Relaxed structures: Fm-3m Co2MnSi(110) on Fm-3m NaCl(110)

1 cell of Co2MnSi(110) on 1 of NaCl(110), with [1-10] along [1-10]; the film is strained by −0.4% and −0.4% in the plane and +0.4% along its normal. The learned potential PET-MAD placed the film on the substrate, for up to three pairs of terminations. DFT then relaxed up to 6 Å on each side of the interface, with the rest of the substrate held and the rest of the film rigid, and the same atoms of each slab alone.

The interface (10 Cl, 12 Co, 6 Mn, 10 Na and 6 Si atoms), relaxed in r2SCAN+rVV10:
44
Lattice="3.9255 0 0 0 5.5514 0 0 0 43.2" pbc="T T F"
Cl 1.968 0 6.518
Na 1.958 2.779 6.717
Na 0.006 0.002 8.436
Cl 3.924 2.776 8.531
Cl 1.964 0 10.457
Na 1.959 2.776 10.504
Na 0 0 12.439
Cl 0 2.776 12.439
Cl 1.963 0 14.401
Na 1.963 2.776 14.401
Na 0 0 16.364
Cl 0 2.776 16.364
Cl 1.963 0 18.327
Na 1.963 2.776 18.327
Cl 0.001 2.774 20.292
Na 0.001 5.548 20.275
Cl 1.965 5.547 22.237
Na 1.967 2.772 22.277
Na 0.003 5.547 24.13
Cl 0.004 2.77 24.178
Mn 0.011 2.762 26.712
Co 1.974 1.295 26.915
Co 1.974 4.228 26.915
Si 0.012 5.538 27.049
Si 1.975 2.762 28.817
Co 0.011 1.409 28.866
Co 0.011 4.114 28.866
Mn 1.974 5.537 28.895
Co 1.975 1.379 30.843
Mn 0.011 2.761 30.847
Co 1.975 4.144 30.843
Si 0.012 5.537 30.829
Co 0.012 1.374 32.811
Si 1.975 2.761 32.811
Co 0.012 4.149 32.811
Mn 1.975 5.537 32.811
Co 1.975 1.374 34.79
Mn 0.012 2.761 34.79
Co 1.975 4.149 34.79
Si 0.012 5.537 34.79
Co 0.012 1.374 36.769
Si 1.975 2.761 36.769
Co 0.012 4.149 36.769
Mn 1.975 5.537 36.769

The slab of Fm-3m NaCl(110) alone (10 Cl and 10 Na atoms), relaxed in r2SCAN+rVV10:
20
Lattice="3.9255 0 0 0 5.5514 0 0 0 32" pbc="T T F"
Cl 1.968 0 7.137
Na 1.958 2.779 7.337
Na 0.006 0.002 9.055
Cl 3.924 2.776 9.15
Cl 1.964 0 11.076
Na 1.959 2.776 11.124
Na 0 0 13.058
Cl 0 2.776 13.058
Cl 1.963 0 15.021
Na 1.963 2.776 15.021
Na 0 0 16.983
Cl 0 2.776 16.983
Cl 1.963 0 18.946
Na 1.963 2.776 18.946
Cl 0.001 2.774 20.923
Na 0.001 5.547 20.883
Cl 1.964 0 22.854
Na 1.961 2.779 22.957
Na 3.925 0.002 24.67
Cl 3.923 2.775 24.863

The strained slab of Fm-3m Co2MnSi(110) alone (12 Co, 6 Mn and 6 Si atoms), relaxed in r2SCAN+rVV10:
24
Lattice="3.9255 0 0 0 5.5514 0 0 0 23.04" pbc="T T F"
Mn 0.002 2.757 6.517
Co 1.965 1.293 6.604
Co 1.965 4.221 6.604
Si 0.002 5.533 6.679
Si 1.965 2.757 8.52
Co 0.002 1.388 8.575
Co 0.002 4.126 8.575
Mn 1.965 5.533 8.578
Co 1.965 1.372 10.536
Mn 0.002 2.757 10.545
Co 1.965 4.142 10.536
Si 0.002 5.533 10.532
Co 0.002 1.369 12.509
Si 1.965 2.757 12.509
Co 0.002 4.145 12.509
Mn 1.965 5.533 12.509
Co 1.965 1.369 14.488
Mn 0.002 2.757 14.488
Co 1.965 4.145 14.488
Si 0.002 5.533 14.488
Co 0.002 1.369 16.467
Si 1.965 2.757 16.467
Co 0.002 4.145 16.467
Mn 1.965 5.533 16.467
